Relaxed structures from a DFT study of an interstitial O2 molecule in amorphous In-Ga-Zn oxide (In:Ga:Zn = 4:2:3)

They can include metastable forms and reference structures, such as a clean host or a free molecule. Learned potentials proposed many of the starting structures, and made any amorphous part.

A periodic cell (Ga16In32O98Zn24, charge -2), relaxed in HSE06:
170
Lattice="13.0016 0 0 0 13.0016 0 0 0 13.0016" pbc="T T T"
O 8.471 0.904 0.013
In 5.18 1.882 0.197
O 7.842 8.648 0.229
In 7.516 10.686 0.308
O 9.696 6.226 0.64
O 1.452 12.542 0.613
O 3.277 2.441 0.748
Zn 9.705 4.278 0.688
O 12.442 1.723 0.846
O 4.472 7.909 0.902
O 11.141 11.938 0.923
O 5.78 5.045 1.05
Ga 2.235 3.894 1.073
Ga 4.238 9.703 1.209
O 2.899 5.55 1.288
O 12.584 7.197 1.306
Zn 1.504 6.961 1.415
O 10.62 9.377 1.505
O 5.687 10.775 1.465
Zn 12.698 12.885 1.454
Ga 4.526 6.259 1.697
O 6.04 1.049 1.819
In 8.843 7.733 1.852
In 8.067 1.043 2.01
Ga 12.592 3.007 2.131
O 8.394 3.269 2.147
O 11.1 4.076 2.11
O 8.167 11.746 2.05
O 2.922 10.358 2.271
Zn 5.129 12.445 2.337
Zn 2.095 12.087 2.372
Ga 11.924 8.417 2.456
Zn 9.95 11.041 2.474
O 1.192 3.742 2.57
In 6.864 4.529 2.881
O 7.484 6.557 2.88
O 3.443 0.163 3.153
O 2.153 7.497 3.217
Zn 11.169 5.644 3.348
O 0.023 9.58 3.347
O 9.511 0.966 3.434
O 10.584 7.484 3.36
O 8.655 9.35 3.419
O 0.361 12.402 3.37
O 4.833 6.161 3.492
Zn 1.983 9.325 3.562
Zn 3.94 1.96 3.847
In 10.075 2.936 3.762
O 12.293 2.418 3.897
O 5.473 3.134 3.879
In 7.202 10.737 3.878
O 5.657 12.053 4.168
Ga 12.484 11.021 4.343
O 10.695 11.321 4.268
O 9.813 4.807 4.509
O 12.761 5.647 4.475
Zn 0.551 0.959 4.589
In 6.424 7.149 4.583
In 0.842 3.929 4.75
In 3.178 6.618 4.707
O 6.046 9.216 4.716
O 2.127 2.293 4.801
In 9.707 8.558 5.029
O 7.066 4.836 5.079
In 3.683 12.165 5.076
O 2.869 10.168 5.208
In 9.923 0.014 5.294
O 8.009 11.981 5.489
O 4.505 1.071 5.616
Ga 6.128 3.312 5.607
Zn 6.364 0.15 5.708
O 2.344 5.103 5.75
O 10.064 2.154 5.795
O 8.225 7.206 5.776
O 11.614 8.592 5.818
Ga 8.781 5.343 5.914
O 12.145 0.433 6.041
O 4.711 7.264 6
In 12.566 6.784 6.122
O 12.977 10.772 6.133
O 1.874 12.958 6.061
O 7.022 1.872 6.443
In 4.82 9.473 6.379
O 1.353 7.909 6.507
In 2.858 1.708 6.707
O 12.924 3.343 6.706
Ga 1.765 9.724 6.66
Ga 11.638 2.09 6.794
O 10.509 6.242 6.769
O 4.955 11.598 6.815
O 9.332 9.629 6.929
O 5.047 3.552 7.09
Ga 0.478 12.33 7.117
Zn 3.474 4.606 7.175
Zn 8.478 11.366 7.342
O 8.603 4.277 7.385
O 9.489 0.069 7.465
In 8.777 2.219 7.543
In 11.468 9.622 7.603
O 10.186 7.192 7.82
In 8.149 8.057 7.821
O 3.257 9.109 7.832
Zn 5.309 7.026 7.907
O 6.174 8.905 7.895
O 1.526 10.956 8.027
O 2.373 3.147 8.132
O 0.113 6.036 8.075
O 7.019 6.367 8.269
O 3.716 0.882 8.491
O 10.727 2.243 8.495
O 3.764 6.06 8.51
In 1.94 7.265 8.479
Ga 4.785 12.391 8.464
O 12.892 0.219 8.598
In 0.597 4.066 8.576
In 5.691 2.342 8.679
O 6.245 0.365 9.045
O 12.465 8.496 9.11
O 7.931 10.933 9.146
O 10.902 10.98 9.101
In 10.831 0.146 9.155
In 8.083 5.051 9.335
In 11.49 6.612 9.402
Ga 2.636 10.281 9.382
O 7.626 2.912 9.466
O 4.429 11.009 9.663
Zn 2.883 2.049 9.841
In 6.303 9.745 9.829
O 10.041 5.267 9.875
O 4.385 3.3 10.049
O 1.862 5.303 10.009
O 8.274 8.411 9.988
Zn 10.702 3.518 10.139
Ga 3.668 4.991 10.09
O 2.183 8.566 10.14
O 12.591 3.54 10.245
Zn 7.53 12.496 10.224
Zn 0.664 12.78 10.308
In 9.619 9.914 10.36
O 9.137 0.54 10.474
O 1.827 11.358 10.685
O 5.548 8.276 11.011
O 1.61 1.408 11.083
O 11.868 0.502 11.167
In 0.24 8.559 11.199
O 7.359 5.653 11.299
O 12.394 6.573 11.283
In 8.233 2.302 11.445
O 6.586 11.257 11.516
O 4.401 5.709 11.592
Zn 7.371 7.577 11.64
O 10.952 8.796 11.65
Zn 4.618 11.548 11.673
Zn 1.02 5.595 11.754
In 3.704 7.88 11.842
In 12.891 2.352 11.888
O 10.002 3.195 12.008
O 9.515 11.017 12.142
O 4.302 0.333 12.195
O 6.422 3.084 12.155
Ga 5.986 4.909 12.214
In 10.209 0.036 12.354
O 1.768 7.368 12.449
O 3.563 10.075 12.498
O 0.031 10.037 12.631
Zn 1.744 10.905 12.574
Zn 2.519 0.87 12.742
O 0.911 3.988 12.79
Zn 11.197 6.975 12.784
Ga 11.19 10.19 12.943
